Relaxed surfaces of LaAlWO6 (P-31c)

Miller indices refer to the conventional cell with roughly a = 5.1 Å, c = 10.5 Å. A slab's termination, or an adsorbate's site, needn't be the most stable one. Unless it was free, the lattice is the bulk crystal's, which may come from another functional.

A (10-10) slab (6 Al, 6 La, 36 O and 6 W atoms), relaxed in r2SCAN:
54
Lattice="5.0644 0 0 0 10.369 0 0 0 30.2597" pbc="T T F"
O 3.992 1.717 7.892
O 1.073 3.467 7.892
Al 2.532 2.592 8.264
O 1.572 1.412 9.181
W 0 2.592 9.168
O 3.493 3.772 9.181
O 4.424 1.534 10.642
O 0.64 3.65 10.642
O 4.473 6.57 10.858
O 0.591 8.983 10.858
La 2.518 0.027 11.003
La 2.546 5.157 11.003
Al 0 2.592 12.106
W 0 7.777 12.088
O 1.517 1.539 12.373
O 3.548 3.645 12.373
O 1.592 6.733 12.422
O 3.472 8.82 12.422
O 4.061 1.492 13.351
O 1.003 3.693 13.351
O 4.095 6.746 13.558
O 0.97 8.808 13.558
W 2.532 2.592 13.685
Al 2.532 7.777 13.675
La 0 0 15.13
O 1.926 1.511 15.085
O 3.138 3.673 15.085
La 0 5.184 15.13
O 1.926 6.696 15.174
O 3.138 8.858 15.174
Al 2.532 2.592 16.585
W 2.532 7.777 16.575
O 4.095 1.561 16.702
O 0.97 3.623 16.702
O 4.061 6.676 16.909
O 1.003 8.877 16.909
O 1.592 1.549 17.838
O 3.472 3.636 17.838
O 1.517 6.724 17.886
O 3.548 8.83 17.886
W 0 2.592 18.171
Al 0 7.777 18.154
La 2.518 5.212 19.257
La 2.546 10.342 19.257
O 4.473 1.386 19.402
O 0.591 3.799 19.402
O 4.424 6.719 19.618
O 0.64 8.835 19.618
O 1.572 6.597 21.079
W 0 7.777 21.092
O 3.493 8.957 21.079
Al 2.532 7.777 21.995
O 3.992 6.902 22.367
O 1.073 8.652 22.367

A (10-12) slab (8 Al, 8 La, 48 O and 8 W atoms), relaxed in r2SCAN with the first 28 atoms held:
72
Lattice="5.0644 0 0 0 13.5816 0 0 0 27.8774" pbc="T T F"
W 2.532 4.993 11.706
Al 0 11.784 11.706
O 1.563 3.362 11.983
O 4.112 10.159 11.976
La 2.532 1.125 12.265
La 0 7.916 12.265
O 3.501 12.47 12.546
O 0.953 5.674 12.553
Al 0 4.049 12.823
W 2.532 10.84 12.823
O 4.454 2.296 13.243
O 1.922 9.075 13.257
O 3.501 4.991 13.361
O 0.953 11.787 13.354
O 1.579 1.212 14.524
O 4.096 8.009 14.517
O 0.611 3.925 14.621
O 3.143 10.704 14.635
W 0 2.16 15.055
Al 2.532 8.951 15.055
O 4.096 0.529 15.331
O 1.579 7.326 15.324
La 2.532 5.084 15.613
La 0 11.874 15.613
O 3.485 2.841 15.902
O 0.969 9.638 15.895
Al 2.532 1.216 16.171
W 0 8.007 16.171
O 1.607 6.899 7.828
O 0.616 9.502 7.816
O 4.067 0.042 7.913
O 3.227 2.671 7.909
W 0.258 7.883 8.52
Al 2.665 1.143 8.561
O 4.259 6.231 8.553
O 1.682 12.989 8.606
La 4.757 3.78 8.892
La 2.531 10.713 9.033
O 3.527 8.496 9.069
O 1.01 1.694 9.166
W 0.065 0.025 9.381
Al 2.731 6.796 9.372
O 2.036 5.12 9.872
O 4.476 11.831 9.883
O 3.612 1.066 10.125
O 1.096 7.949 10.109
O 4.114 4.026 11.201
O 3.215 6.76 11.233
O 1.568 10.796 11.15
O 0.675 13.457 11.245
O 4.381 6.24 16.645
O 1.857 13.125 16.632
O 0.964 2.204 16.727
O 3.483 8.974 16.676
O 1.437 5.05 17.768
O 3.984 11.934 17.752
O 3.12 1.169 17.994
O 0.496 7.879 18.006
Al 4.865 6.204 18.505
W 2.467 12.975 18.496
O 1.523 11.306 18.711
La 0.002 2.287 18.845
O 4.069 4.504 18.808
La 2.839 9.22 18.985
O 0.85 0.011 19.271
O 3.338 6.769 19.325
Al 4.932 11.857 19.316
W 2.275 5.117 19.357
O 0.925 6.101 20.049
O 4.37 10.329 19.968
O 3.53 12.958 19.965
O 1.916 3.498 20.061

A (10-11) slab (6 Al, 6 La, 36 O and 6 W atoms), relaxed in r2SCAN with the first 21 atoms held:
54
Lattice="5.0644 0 0 2.5322 11.2584 0 0 0 28.241" pbc="T T F"
O 0.611 1.658 11.859
Al 5.064 6.023 12.109
O 3.501 7.083 12.342
La 2.532 3.066 12.445
O 4.096 10.308 12.548
Al 5.064 0.109 12.782
O 4.454 4.475 13.031
O 3.501 1.015 13.379
O 6.644 9.896 13.522
O 5.675 6.44 13.862
W 5.064 10.798 14.128
O 0.953 0.603 14.353
La 2.532 7.841 14.465
O 1.579 3.821 14.577
W 5.064 4.884 14.802
O 4.454 9.243 15.068
O 3.485 5.786 15.408
O 4.096 3.409 15.551
O 5.675 11.207 15.899
Al 2.532 4.315 16.148
O 6.033 5.374 16.382
O 3.195 3.06 7.714
O 4.036 0.633 8.645
La 4.634 4.346 8.607
Al 2.618 1.87 8.863
O 1.979 5.795 9.028
O 0.994 2.621 9.29
O 1.643 0.302 9.487
O 3.123 8.138 9.848
W 5.089 1.094 10.042
O 3.61 2.421 10.319
O 4.126 5.502 10.561
W 2.509 6.548 10.566
La 4.94 9.406 10.559
O 6.979 10.887 11.083
O 5.985 7.455 11.239
O 1.596 5.131 11.66
La 5.079 1.405 16.406
O 6.479 8.338 16.646
Al 4.862 9.819 16.866
O 1.938 2.834 17.187
O 3.32 10.61 17.418
O 4.049 8.336 17.675
O 3.18 4.87 17.94
W 2.266 9.056 18.056
La 5.129 6.324 18.251
O 5.973 10.218 18.345
O 4.161 2.267 18.519
W 2.584 3.318 18.93
O 1.957 7.821 19.306
O 1.007 4.448 19.377
O 1.51 2.083 19.841
Al 5.11 3.025 19.817
O 3.642 3.719 20.443

A (11-24) slab (12 Al, 12 La, 72 O and 12 W atoms), relaxed in r2SCAN with the first 36 atoms held:
108
Lattice="8.7718 0 0 0 14.4951 0 0 0 25.314" pbc="T T F"
O 4.377 6.583 11.443
O 4.395 13.83 11.443
O 1.669 6.822 11.688
O 7.112 6.833 11.699
O 1.66 14.081 11.699
O 7.103 14.07 11.688
La 4.386 1.769 11.751
O 1.669 3.964 11.815
O 7.112 3.953 11.804
Al 2.924 5.393 11.751
W 5.848 5.393 11.751
La 4.386 9.017 11.751
O 1.66 11.201 11.804
O 7.103 11.212 11.815
W 2.924 12.641 11.751
Al 5.848 12.641 11.751
O 4.377 4.204 12.06
O 4.395 11.451 12.06
O 0.009 1.105 13.254
O 8.763 8.352 13.254
O 2.717 1.344 13.499
O 6.046 1.355 13.51
O 2.726 8.603 13.51
O 6.055 8.591 13.499
La 0 3.539 13.563
O 2.726 5.723 13.615
O 6.055 5.734 13.626
W 1.462 7.163 13.563
Al 7.31 7.163 13.563
La 0 10.786 13.563
O 2.717 12.981 13.626
O 6.046 12.97 13.615
Al 1.462 14.41 13.563
W 7.31 14.41 13.563
O 8.763 5.973 13.871
O 0.009 13.221 13.871
O 4.442 2.391 7.324
O 4.33 9.639 7.324
O 6.937 0.496 7.88
O 1.835 7.743 7.88
O 7.01 3.374 8.034
O 1.762 10.621 8.034
O 2.202 0.198 8.13
O 6.57 7.446 8.13
O 1.992 3.221 8.154
O 6.78 10.469 8.154
W 5.962 1.922 8.271
W 2.81 9.17 8.271
Al 3.045 1.725 8.409
La 4.607 5.959 8.449
Al 5.727 8.972 8.409
La 4.165 13.207 8.449
O 4.533 0.776 9.123
O 4.238 8.024 9.123
O 0.063 4.886 9.629
O 8.709 12.134 9.629
La 0.452 0.084 9.715
La 8.32 7.332 9.715
W 1.511 3.681 9.874
Al 7.399 3.705 9.927
O 2.864 5.044 9.882
O 6.182 5.161 9.85
W 7.261 10.928 9.874
Al 1.373 10.953 9.927
O 5.908 12.291 9.882
O 2.59 12.409 9.85
O 6.073 2.407 10.071
O 8.76 2.464 10.066
O 0.012 9.712 10.066
O 2.699 9.654 10.071
O 2.567 2.049 10.181
O 6.205 9.297 10.181
O 1.819 3.259 15.133
O 6.953 10.506 15.133
O 4.397 2.844 15.248
O 7.085 2.902 15.243
O 1.687 10.149 15.243
O 4.374 10.092 15.248
O 1.522 0.265 15.432
W 2.875 1.627 15.44
Al 5.759 1.603 15.388
O 7.25 7.512 15.432
Al 3.013 8.85 15.388
W 5.897 8.875 15.44
O 6.976 0.147 15.464
O 1.796 7.394 15.464
La 3.934 5.224 15.599
La 4.838 12.472 15.599
O 4.323 0.422 15.685
O 4.449 7.67 15.685
O 8.624 4.532 16.191
O 0.147 11.78 16.191
Al 1.341 3.584 16.905
La 0.221 6.597 16.865
Al 7.431 10.831 16.905
La 8.551 13.844 16.865
W 7.196 3.386 17.043
W 1.576 10.634 17.043
O 2.394 2.087 17.16
O 2.184 5.11 17.184
O 6.378 9.335 17.16
O 6.588 12.357 17.184
O 6.148 1.935 17.28
O 2.624 9.182 17.28
O 6.221 4.813 17.434
O 2.551 12.06 17.434
O 8.716 2.917 17.99
O 0.056 10.165 17.99
